Relaxed structures from a DFT study of gaseous InBr3(PMe3); name: tribromo(trimethylphosphine)indium

They can include metastable forms and fragments. An ion may have rearranged or come apart. Learned potentials proposed many of the starting structures.

The neutral form of InBr3(PMe3) (3 Br, 3 C, 9 H, 1 In and 1 P atoms, singlet), relaxed in ωB97X-D3(BJ):
17
pbc="F F F"
In 1.114 -2.094 -0.318
Br 3.41 -1.358 -0.851
Br -0.197 -3.045 -2.184
Br 0.783 -3.135 1.898
C -1.807 -0.102 0.431
P -0.063 0.125 0.018
C 0.676 1.086 1.358
C -0.002 1.153 -1.466
H -2.313 0.864 0.576
H -2.294 -0.658 -0.383
H -1.878 -0.701 1.351
H 1.734 1.269 1.121
H 0.154 2.044 1.497
H 0.626 0.497 2.285
H -0.474 0.607 -2.296
H -0.519 2.112 -1.31
H 1.051 1.338 -1.727

The cation of InBr3(PMe3) (3 Br, 3 C, 9 H, 1 In and 1 P atoms, charge +1, doublet), relaxed in ωB97X-D3(BJ):
17
pbc="F F F"
In 2.154 0.489 -2.887
Br 2.804 -1.085 -1.162
Br -0.04 1.457 -2.326
Br 3.333 1.115 -4.86
C -1.635 1.213 0.815
P -0.29 0.094 0.419
C 0.732 -0.158 1.875
C -0.933 -1.467 -0.185
H -2.207 0.806 1.665
H -1.231 2.198 1.088
H -2.297 1.321 -0.055
H 1.161 0.801 2.2
H 1.544 -0.86 1.644
H 0.105 -0.568 2.685
H -0.1 -2.135 -0.441
H -1.551 -1.288 -1.076
H -1.55 -1.931 0.603

The anion of InBr3(PMe3) (3 Br, 3 C, 9 H, 1 In and 1 P atoms, charge -1, doublet), relaxed in ωB97X-D3(BJ):
17
pbc="F F F"
In -2.581 -0.679 -0.031
Br -1.579 -3.077 -0.75
Br -2.695 1.254 -1.902
Br -2.427 0.052 2.561
C 0.271 1.72 0.456
P -0.039 -0.011 0.001
C 0.805 -0.211 -1.595
C 0.972 -0.969 1.166
H 1.347 1.957 0.454
H -0.153 1.892 1.456
H -0.26 2.363 -0.261
H 1.866 0.08 -1.536
H 0.718 -1.265 -1.898
H 0.282 0.408 -2.338
H 0.887 -2.032 0.899
H 2.028 -0.655 1.145
H 0.557 -0.829 2.175

The neutral form of InBr2(PMe3) (2 Br, 3 C, 9 H, 1 In and 1 P atoms, doublet), relaxed in ωB97X-D3(BJ):
16
pbc="F F F"
In -2.223 -1.552 0.085
Br -1.352 -2.837 -1.913
Br -1.437 -2.471 2.308
C 1.304 -0.848 0.095
P -0.226 0.111 -0.015
C -0.089 1.067 -1.548
C -0.148 1.305 1.345
H 2.186 -0.19 0.06
H 1.332 -1.562 -0.74
H 1.294 -1.417 1.036
H 0.841 1.655 -1.57
H -0.102 0.367 -2.396
H -0.951 1.744 -1.642
H -0.198 0.752 2.294
H 0.782 1.891 1.308
H -1.011 1.985 1.292

The cation of InBr2(PMe3) (2 Br, 3 C, 9 H, 1 In and 1 P atoms, charge +1, singlet), relaxed in ωB97X-D3(BJ):
16
pbc="F F F"
In -1.709 -1.776 0.127
Br -2.381 -2.649 -2
Br -2.348 -2.315 2.373
C 1.675 -0.673 0.089
P 0.023 0.043 -0.007
C -0.109 0.943 -1.561
C -0.168 1.196 1.363
H 2.425 0.13 0.036
H 1.833 -1.368 -0.748
H 1.796 -1.215 1.038
H 0.685 1.703 -1.619
H -0.008 0.243 -2.403
H -1.089 1.438 -1.627
H -0.105 0.65 2.315
H 0.627 1.956 1.323
H -1.147 1.693 1.303

The anion of InBr2(PMe3) (2 Br, 3 C, 9 H, 1 In and 1 P atoms, charge -1, singlet), relaxed in ωB97X-D3(BJ):
16
pbc="F F F"
In -2.621 -1.599 0.089
Br -1.117 -2.695 -1.982
Br -1.179 -2.361 2.346
C 1.263 -0.856 0.091
P -0.317 0.041 -0.005
C -0.092 1.046 -1.517
C -0.129 1.284 1.325
H 2.123 -0.166 0.042
H 1.297 -1.575 -0.74
H 1.276 -1.422 1.033
H 0.853 1.613 -1.508
H -0.105 0.359 -2.377
H -0.935 1.747 -1.623
H -0.163 0.75 2.287
H 0.818 1.843 1.246
H -0.972 1.991 1.293
